Relaxed structures: P-6m2 NbN(10-12) on Pm-3m Cu3Au(100)

4 cells of NbN(10-12) on 5 of Cu3Au(100), with [14-5-3] along [012]; the film is strained by +0.5% and −0.1% in the plane and +0.0% along its normal. The learned potential PET-MAD placed the film on the substrate, for up to three pairs of terminations. DFT then relaxed up to 6 Å on each side of the interface, with the rest of the substrate held and the rest of the film rigid, and the same atoms of each slab alone.

The interface (20 Au, 60 Cu, 40 N and 40 Nb atoms), relaxed in r2SCAN+rVV10:
160
Lattice="3.726 7.4519 0 -7.4519 3.726 0 0 0 40.32" pbc="T T F"
Au -3.728 3.723 6.826
Au -0.002 3.723 6.826
Au -3.728 7.449 6.826
Au -0.002 7.449 6.826
Au 3.724 7.449 6.826
Cu -1.863 1.86 6.963
Cu -5.588 5.586 6.963
Cu -1.863 5.586 6.963
Cu 1.864 5.586 6.963
Cu -1.863 9.312 6.963
Cu -3.723 1.861 8.684
Cu 0.003 1.861 8.684
Cu -5.589 3.723 8.684
Cu -1.863 3.723 8.684
Cu -3.723 5.587 8.684
Cu 0.003 5.587 8.684
Cu -5.589 7.449 8.684
Cu -1.863 7.449 8.684
Cu 1.863 7.449 8.684
Cu -3.723 9.313 8.684
Cu -1.864 1.862 10.534
Au -3.727 3.725 10.545
Au -0.001 3.726 10.545
Cu -5.59 5.588 10.534
Cu -1.864 5.588 10.534
Cu 1.862 5.588 10.534
Au -3.727 7.452 10.545
Au -0.001 7.452 10.545
Au 3.725 7.452 10.545
Cu -1.864 9.314 10.534
Cu -3.726 1.863 12.387
Cu 0 1.863 12.387
Cu -5.589 3.726 12.387
Cu -1.863 3.726 12.387
Cu 1.863 3.726 12.387
Cu -3.726 5.589 12.387
Cu 0 5.589 12.387
Cu -1.863 7.452 12.387
Cu 1.863 7.452 12.387
Cu -3.726 9.315 12.387
Au 0 0 14.25
Cu -1.863 1.863 14.25
Au -3.726 3.726 14.25
Au 0 3.726 14.25
Cu -5.589 5.589 14.25
Cu -1.863 5.589 14.25
Cu 1.863 5.589 14.25
Au -3.726 7.452 14.25
Au 0 7.452 14.25
Cu -1.863 9.315 14.25
Cu 0.003 1.825 16.122
Cu -3.705 1.874 16.089
Cu -5.598 3.769 16.123
Cu -1.842 3.789 16.11
Cu -5.595 7.418 16.132
Cu 1.88 7.42 16.131
Cu -3.754 9.308 16.138
Cu -3.715 5.598 16.151
Cu 0.019 5.59 16.158
Cu -1.848 7.391 16.159
Cu -1.848 9.358 17.71
Cu -1.881 1.877 17.839
Au -0.026 3.671 17.983
Au -3.621 3.777 18.021
Cu -5.607 5.489 17.97
Cu 1.904 5.532 17.978
Au 0.097 7.48 18.037
Au -3.764 7.41 18.063
Au 3.635 7.435 18.142
Cu -1.814 5.65 18.165
Cu -5.501 3.453 19.617
Cu -1.842 7.976 19.647
Cu 0.225 5.537 19.698
Cu -0.639 2.052 19.93
Cu -5.683 6.993 19.867
Cu -3.373 1.852 19.982
Cu -2.104 4.005 20.183
Cu 2.006 7.338 20.306
Cu -3.35 6.11 20.398
Cu -4.137 8.894 20.35
Nb 0.038 3.953 21.742
Nb -6.474 4.81 21.688
Nb -0.922 6.709 21.7
Nb -1.89 9.509 21.747
Nb -1.873 1.727 22.75
N -4.818 3.848 22.68
N 0.756 5.721 22.716
N -5.777 6.628 22.692
N -0.179 8.512 22.665
Nb -2.807 4.549 22.82
Nb 2.777 6.391 22.84
Nb -3.757 7.328 22.813
N 0.003 0.804 23.657
N -0.929 3.599 23.671
N -1.866 6.394 23.675
N -2.793 9.193 23.706
Nb -4.416 2.436 24.203
Nb 1.162 4.294 24.215
Nb -5.356 5.223 24.2
Nb 0.231 7.101 24.2
N -2.563 1.502 24.985
N -3.494 4.296 25.003
N 2.091 6.164 25.01
N -4.428 7.088 24.998
Nb -0.523 2.182 25.368
Nb -1.451 4.979 25.379
Nb -2.384 7.774 25.379
Nb -3.313 10.569 25.383
N 0.39 4.037 26.241
N -6.128 4.974 26.235
N -0.538 6.837 26.235
N -1.467 9.63 26.238
Nb -3.084 2.881 26.664
Nb -4.017 5.675 26.666
Nb 1.572 7.54 26.665
Nb -4.948 8.47 26.668
N -1.251 1.94 27.485
N -2.182 4.734 27.485
N -3.114 7.529 27.485
N -4.045 10.323 27.485
Nb 0.834 2.636 27.904
Nb -5.686 3.567 27.904
Nb -0.097 5.43 27.904
Nb -1.029 8.225 27.904
N -3.849 2.628 28.707
N 1.74 4.491 28.707
N -4.78 5.422 28.707
N 0.809 7.285 28.707
Nb -0.81 0.535 29.167
Nb -1.742 3.329 29.167
Nb -2.673 6.124 29.167
Nb -3.605 8.918 29.167
N 0.086 2.387 30.02
N -6.434 3.318 30.02
N -0.845 5.181 30.02
N -1.777 7.976 30.02
Nb -4.362 4.009 30.377
Nb 1.227 5.872 30.377
Nb -5.293 6.803 30.377
Nb 0.296 8.666 30.377
N -2.511 3.072 31.143
N -3.442 5.867 31.143
N 2.147 7.73 31.143
N -4.374 8.661 31.143
Nb -0.368 3.79 31.775
Nb -6.888 4.721 31.775
Nb -1.3 6.584 31.775
Nb -2.231 9.379 31.775
N -5.071 3.777 32.377
N 0.518 5.64 32.377
N -6.002 6.572 32.377
N -0.413 8.435 32.377
Nb -2.151 1.645 32.862
Nb -3.083 4.439 32.862
Nb 2.506 6.302 32.862
Nb -4.014 7.234 32.862
N -0.72 0.569 33.595
N -1.651 3.364 33.595
N -2.583 6.158 33.595
N -3.514 8.953 33.595

The strained slab of P-6m2 NbN(10-12) alone (40 N and 40 Nb atoms), relaxed in r2SCAN+rVV10:
80
Lattice="3.726 7.4519 0 -7.4519 3.726 0 0 0 25.6" pbc="T T F"
Nb -0.123 3.815 6.879
Nb -6.643 4.747 6.879
Nb -1.054 6.61 6.879
Nb -1.986 9.404 6.879
N -4.81 3.806 7.707
N 0.779 5.669 7.707
N -5.742 6.6 7.707
N -0.153 8.463 7.707
Nb -1.8 1.704 7.978
Nb -2.732 4.498 7.978
Nb 2.857 6.361 7.978
Nb -3.663 7.293 7.978
N 0.063 0.772 8.842
N -0.869 3.567 8.842
N -1.8 6.361 8.842
N -2.732 9.156 8.842
Nb -4.373 2.398 9.288
Nb 1.216 4.261 9.288
Nb -5.305 5.193 9.288
Nb 0.284 7.056 9.288
N -2.518 1.465 10.106
N -3.449 4.259 10.106
N 2.14 6.122 10.106
N -4.381 7.054 10.106
Nb -0.462 2.15 10.518
Nb -1.393 4.944 10.518
Nb -2.325 7.739 10.518
Nb -3.256 10.533 10.518
N 0.454 4.008 11.358
N -6.067 4.939 11.358
N -0.478 6.802 11.358
N -1.409 9.597 11.358
Nb -3.036 2.844 11.781
Nb -3.967 5.639 11.781
Nb 1.622 7.502 11.781
Nb -4.899 8.433 11.781
N -1.195 1.905 12.608
N -2.126 4.7 12.608
N -3.058 7.494 12.608
N -3.989 10.289 12.608
Nb 0.891 2.601 13.026
Nb -5.63 3.533 13.026
Nb -0.041 5.396 13.026
Nb -0.973 8.19 13.026
N -3.793 2.593 13.83
N 1.796 4.456 13.83
N -4.724 5.388 13.83
N 0.865 7.25 13.83
Nb -0.754 0.5 14.289
Nb -1.686 3.295 14.289
Nb -2.617 6.089 14.289
Nb -3.549 8.883 14.289
N 0.143 2.352 15.143
N -6.378 3.284 15.143
N -0.789 5.147 15.143
N -1.72 7.941 15.143
Nb -4.306 3.974 15.499
Nb 1.283 5.837 15.499
Nb -5.237 6.769 15.499
Nb 0.352 8.632 15.499
N -2.455 3.038 16.265
N -3.386 5.832 16.265
N 2.203 7.695 16.265
N -4.317 8.627 16.265
Nb -0.312 3.755 16.897
Nb -6.832 4.687 16.897
Nb -1.243 6.55 16.897
Nb -2.175 9.344 16.897
N -5.015 3.743 17.499
N 0.574 5.606 17.499
N -5.946 6.537 17.499
N -0.357 8.4 17.499
Nb -2.095 1.61 17.985
Nb -3.027 4.405 17.985
Nb 2.562 6.268 17.985
Nb -3.958 7.199 17.985
N -0.663 0.535 18.717
N -1.595 3.329 18.717
N -2.526 6.124 18.717
N -3.458 8.918 18.717

The interface (20 Au, 60 Cu, 40 N and 40 Nb atoms), relaxed in r2SCAN+rVV10:
160
Lattice="3.726 7.4519 0 -7.4519 3.726 0 0 0 40.32" pbc="T T F"
Cu -0.002 1.86 6.769
Cu -5.591 3.721 6.77
Cu -1.865 3.721 6.77
Cu 1.861 3.721 6.77
Cu -3.728 5.586 6.769
Cu -0.002 5.586 6.769
Cu -1.865 7.447 6.77
Cu 1.861 7.447 6.77
Cu -3.728 9.312 6.769
Cu -0.002 9.312 6.769
Au -0.001 0 8.575
Cu -1.865 1.862 8.567
Au -3.727 3.726 8.575
Au -0.001 3.726 8.575
Cu -5.591 5.588 8.567
Cu -1.865 5.588 8.567
Cu 1.861 5.588 8.567
Au -3.727 7.452 8.575
Au -0.001 7.452 8.575
Cu -1.865 9.314 8.567
Cu -0.009 1.862 10.435
Cu -5.59 3.724 10.435
Cu -1.865 3.724 10.435
Cu 1.861 3.724 10.435
Cu -3.735 5.588 10.435
Cu -0.009 5.588 10.435
Cu -1.865 7.45 10.435
Cu 1.861 7.45 10.435
Cu -3.735 9.314 10.435
Cu -0.009 9.314 10.435
Au 0 0 12.287
Cu -1.863 1.863 12.287
Au -3.726 3.726 12.287
Au 0 3.726 12.287
Cu -5.589 5.589 12.287
Cu -1.863 5.589 12.287
Cu 1.863 5.589 12.287
Au -3.726 7.452 12.287
Au 0 7.452 12.287
Cu -1.863 9.315 12.287
Cu -3.726 1.863 14.15
Cu 0 1.863 14.15
Cu -5.589 3.726 14.15
Cu -1.863 3.726 14.15
Cu 1.863 3.726 14.15
Cu -3.726 5.589 14.15
Cu 0 5.589 14.15
Cu -1.863 7.452 14.15
Cu 1.863 7.452 14.15
Cu -3.726 9.315 14.15
Cu -1.867 1.872 16.025
Au -3.724 3.727 16.023
Au -0.015 3.75 16.004
Cu -5.591 5.573 16.017
Cu 1.86 5.597 16.014
Au -3.711 7.427 16.002
Au -0.014 7.451 16.026
Cu -1.86 9.306 16.048
Au -3.716 11.161 16.039
Cu -1.857 5.585 16.09
Cu 0.015 1.888 17.812
Cu -5.585 7.432 17.79
Cu -3.782 9.243 17.838
Cu -3.732 1.874 17.938
Cu -5.503 3.706 17.93
Cu -1.904 3.728 17.899
Cu -3.756 5.548 17.948
Cu -1.842 7.441 17.921
Cu 1.792 7.498 17.869
Cu 0.099 5.651 17.968
Cu -1.844 5.606 19.533
Au 3.68 7.437 19.533
Cu -1.883 1.961 19.647
Cu -1.871 9.23 19.59
Au 0.124 3.691 19.666
Cu -5.573 5.505 19.815
Au -3.919 7.457 19.766
Au 0.128 7.532 20.072
Au -3.787 3.665 20.18
Cu 1.834 5.589 20.317
Nb -0.437 1.462 21.771
Nb -1.455 4.236 21.767
Nb -2.243 7.024 21.763
Nb -3.311 9.779 21.782
N 0.286 3.234 22.726
N -6.236 4.148 22.703
N -0.641 5.992 22.742
N -1.58 8.821 22.721
Nb -3.275 2.022 22.818
Nb -5.126 7.628 22.832
Nb -4.21 4.852 22.852
Nb 1.376 6.704 22.861
N -1.399 1.113 23.723
N -2.34 3.897 23.725
N -3.253 6.707 23.724
N -4.194 9.489 23.733
Nb 0.703 1.812 24.245
Nb -2.093 10.194 24.24
Nb -0.234 4.596 24.251
Nb -1.159 7.401 24.255
N 1.629 3.671 25.034
N -4.893 4.602 25.03
N 0.696 6.462 25.041
N -0.236 9.26 25.031
Nb -1.919 2.487 25.418
Nb -2.848 5.285 25.42
Nb 2.744 7.147 25.421
Nb -3.779 8.077 25.422
N -0.071 1.552 26.277
N -1.004 4.344 26.28
N -1.935 7.14 26.28
N -2.864 9.934 26.277
Nb -4.481 3.186 26.704
Nb 1.109 5.049 26.707
Nb -5.413 5.981 26.706
Nb 0.177 7.844 26.708
N -2.647 2.244 27.527
N -3.578 5.039 27.527
N 2.011 6.902 27.527
N -4.509 7.833 27.527
Nb -0.561 2.94 27.945
Nb -7.082 3.872 27.945
Nb -1.493 5.735 27.945
Nb -2.424 8.529 27.945
N -5.244 2.932 28.749
N 0.345 4.795 28.749
N -6.176 5.727 28.749
N -0.587 7.59 28.749
Nb -3.137 3.634 29.208
Nb 2.452 5.497 29.208
Nb -4.069 6.428 29.208
Nb 1.52 8.291 29.208
N -1.309 2.692 30.062
N -2.241 5.486 30.062
N 3.348 7.349 30.062
N -3.172 8.28 30.062
Nb 0.763 3.382 30.418
Nb -5.758 4.314 30.418
Nb -0.169 6.176 30.418
Nb -1.1 8.971 30.418
N -3.906 3.377 31.184
N 1.683 5.24 31.184
N -4.838 6.171 31.184
N 0.751 8.034 31.184
Nb -0.832 1.3 31.816
Nb -1.764 4.094 31.816
Nb -2.695 6.889 31.816
Nb -3.627 9.683 31.816
N 0.054 3.151 32.419
N -6.467 4.082 32.419
N -0.878 5.945 32.419
N -1.809 8.739 32.419
Nb -3.547 1.95 32.904
Nb -4.478 4.744 32.904
Nb 1.111 6.607 32.904
Nb -5.41 7.538 32.904
N -3.047 3.669 33.636
N 2.542 5.532 33.636
N -3.978 6.463 33.636
N 1.611 8.326 33.636

The interface (20 Au, 60 Cu, 40 N and 40 Nb atoms), relaxed in r2SCAN+rVV10:
160
Lattice="3.726 7.4519 0 -7.4519 3.726 0 0 0 40.32" pbc="T T F"
Au -3.728 3.723 7.041
Au -0.002 3.723 7.041
Au -3.728 7.449 7.041
Au -0.002 7.449 7.041
Au 3.724 7.449 7.041
Cu -1.863 1.86 7.178
Cu -5.588 5.586 7.178
Cu -1.863 5.586 7.178
Cu 1.864 5.586 7.178
Cu -1.863 9.312 7.178
Cu -3.723 1.861 8.899
Cu 0.003 1.861 8.899
Cu -5.589 3.723 8.899
Cu -1.863 3.723 8.899
Cu -3.723 5.587 8.899
Cu 0.003 5.587 8.899
Cu -5.589 7.449 8.899
Cu -1.863 7.449 8.899
Cu 1.863 7.449 8.899
Cu -3.723 9.313 8.899
Cu -1.864 1.862 10.749
Cu -5.59 5.588 10.749
Cu -1.864 5.588 10.749
Cu 1.862 5.588 10.749
Cu -1.864 9.314 10.749
Au -3.727 3.725 10.759
Au -0.001 3.726 10.759
Au -3.727 7.452 10.759
Au -0.001 7.452 10.759
Au 3.725 7.452 10.759
Cu -3.726 1.863 12.601
Cu 0 1.863 12.601
Cu -5.589 3.726 12.601
Cu -1.863 3.726 12.601
Cu 1.863 3.726 12.601
Cu -3.726 5.589 12.601
Cu 0 5.589 12.601
Cu -1.863 7.452 12.601
Cu 1.863 7.452 12.601
Cu -3.726 9.315 12.601
Au 0 0 14.464
Cu -1.863 1.863 14.464
Au -3.726 3.726 14.464
Au 0 3.726 14.464
Cu -5.589 5.589 14.464
Cu -1.863 5.589 14.464
Cu 1.863 5.589 14.464
Au -3.726 7.452 14.464
Au 0 7.452 14.464
Cu -1.863 9.315 14.464
Cu -3.72 1.866 16.344
Cu -1.839 3.74 16.318
Cu -3.701 5.593 16.326
Cu -0.005 5.605 16.342
Cu -5.593 7.429 16.312
Cu 1.873 7.451 16.335
Cu -3.672 9.307 16.331
Cu -0.022 1.851 16.351
Cu -5.579 3.719 16.362
Cu -1.842 7.461 16.368
Cu -5.592 5.579 18.109
Cu 1.923 5.553 18.062
Cu -1.845 1.857 18.208
Au -3.634 3.769 18.193
Au -0.015 3.756 18.211
Au -3.727 7.415 18.222
Au 0.059 7.455 18.239
Cu -1.866 9.335 18.224
Cu -1.819 5.632 18.269
Au -3.739 11.141 18.256
Cu -0.023 1.879 20.014
Cu -5.41 3.946 19.954
Cu 0.483 5.68 19.987
Cu -5.588 7.175 20.044
Cu -0.063 9.291 20.014
Cu -1.914 3.652 20.09
Cu -1.938 7.597 20.052
Cu -4.096 9.239 20.138
Cu -3.565 5.655 20.377
Cu 1.895 7.684 20.398
N -0.572 0.93 21.805
N -2.391 6.522 21.778
N -1.48 3.682 21.904
N -3.355 9.27 21.878
Nb -1.492 9.911 22.144
Nb 0.399 4.287 22.15
Nb -6.083 5.238 22.188
Nb -0.472 7.102 22.154
N -4.352 4.274 23.126
N 1.243 6.128 23.132
N -5.277 7.067 23.125
N 0.305 8.929 23.114
Nb -2.256 4.981 23.329
Nb 3.326 6.84 23.328
Nb -3.184 7.764 23.338
Nb -1.329 2.176 23.35
N 0.525 1.237 24.238
N -1.333 6.823 24.227
N -2.273 9.622 24.243
N -0.409 4.037 24.256
Nb -3.92 2.866 24.658
Nb 1.673 4.728 24.663
Nb -4.847 5.659 24.671
Nb 0.739 7.52 24.665
N -2.06 1.931 25.494
N -2.99 4.726 25.489
N 2.599 6.589 25.491
N -3.919 7.519 25.491
Nb -0.002 2.616 25.894
Nb -6.52 3.547 25.891
Nb -0.931 5.411 25.892
Nb -1.863 8.203 25.889
N -4.666 2.613 26.738
N 0.924 4.477 26.74
N -5.599 5.407 26.742
N -0.01 7.271 26.74
Nb -2.579 3.31 27.15
Nb -3.511 6.104 27.15
Nb 2.078 7.967 27.15
Nb -4.442 8.899 27.15
N -0.732 2.372 27.983
N -1.664 5.167 27.983
N -2.595 7.961 27.983
N -3.527 10.755 27.983
Nb 1.345 3.065 28.4
Nb -5.175 3.996 28.4
Nb 0.414 5.859 28.4
Nb -0.518 8.653 28.4
N -3.327 3.06 29.218
N 2.262 4.923 29.218
N -4.259 5.855 29.218
N 1.33 7.718 29.218
Nb -0.295 0.966 29.67
Nb -1.226 3.76 29.67
Nb -2.158 6.555 29.67
Nb -3.09 9.349 29.67
N 0.596 2.816 30.502
N -5.924 3.747 30.502
N -0.335 5.61 30.502
N -1.266 8.405 30.502
Nb -2.893 1.653 30.891
Nb -3.824 4.447 30.891
Nb 1.765 6.31 30.891
Nb -4.756 7.242 30.891
N -1.044 0.718 31.709
N -1.975 3.513 31.709
N -2.907 6.307 31.709
N -3.838 9.101 31.709
Nb 0.132 4.215 32.238
Nb -6.389 5.146 32.238
Nb -0.8 7.009 32.238
Nb -1.731 9.803 32.238
N -4.583 4.196 32.885
N 1.005 6.059 32.885
N -5.515 6.99 32.885
N 0.074 8.853 32.885
Nb -1.771 2.035 33.35
Nb -2.702 4.83 33.35
Nb 2.887 6.693 33.35
Nb -3.634 7.624 33.35

The strained slab of P-6m2 NbN(10-12) alone (40 N and 40 Nb atoms), relaxed in r2SCAN+rVV10:
80
Lattice="3.726 7.4519 0 -7.4519 3.726 0 0 0 25.6" pbc="T T F"
N -0.448 0.906 7.064
N -1.379 3.701 7.064
N -2.311 6.495 7.064
N -3.242 9.29 7.064
Nb 0.389 4.29 7.399
Nb -6.132 5.221 7.399
Nb -0.543 7.084 7.399
Nb -1.474 9.879 7.399
N -4.335 4.268 8.309
N 1.254 6.131 8.309
N -5.267 7.062 8.309
N 0.322 8.925 8.309
Nb -1.293 2.177 8.503
Nb -2.225 4.971 8.503
Nb 3.364 6.834 8.503
Nb -3.156 7.766 8.503
N 0.573 1.246 9.435
N -0.359 4.041 9.435
N -1.291 6.835 9.435
N -2.222 9.63 9.435
Nb -3.87 2.87 9.857
Nb 1.719 4.733 9.857
Nb -4.801 5.665 9.857
Nb 0.788 7.528 9.857
N -2.015 1.936 10.679
N -2.947 4.731 10.679
N 2.642 6.593 10.679
N -3.878 7.525 10.679
Nb 0.047 2.623 11.081
Nb -6.474 3.555 11.081
Nb -0.885 5.418 11.081
Nb -1.816 8.212 11.081
N -4.622 2.619 11.932
N 0.967 4.482 11.932
N -5.554 5.414 11.932
N 0.035 7.277 11.932
Nb -2.533 3.316 12.338
Nb -3.464 6.111 12.338
Nb 2.125 7.974 12.338
Nb -4.396 8.905 12.338
N -0.686 2.378 13.171
N -1.618 5.173 13.171
N -2.549 7.968 13.171
N -3.481 10.762 13.171
Nb 1.392 3.071 13.588
Nb -5.129 4.003 13.588
Nb 0.46 5.865 13.588
Nb -0.472 8.66 13.588
N -3.281 3.067 14.406
N 2.308 4.93 14.406
N -4.212 5.861 14.406
N 1.377 7.724 14.406
Nb -0.249 0.972 14.858
Nb -1.18 3.767 14.858
Nb -2.112 6.561 14.858
Nb -3.043 9.355 14.858
N 0.643 2.822 15.69
N -5.878 3.754 15.69
N -0.289 5.617 15.69
N -1.22 8.411 15.69
Nb -2.846 1.659 16.079
Nb -3.778 4.454 16.079
Nb 1.811 6.317 16.079
Nb -4.709 7.248 16.079
N -0.997 0.725 16.897
N -1.929 3.519 16.897
N -2.86 6.314 16.897
N -3.792 9.108 16.897
Nb 0.178 4.221 17.426
Nb -6.343 5.153 17.426
Nb -0.754 7.016 17.426
Nb -1.685 9.81 17.426
N -4.537 4.202 18.073
N 1.052 6.065 18.073
N -5.469 6.997 18.073
N 0.12 8.86 18.073
Nb -1.725 2.042 18.538
Nb -2.656 4.836 18.538
Nb 2.933 6.699 18.538
Nb -3.588 7.631 18.538
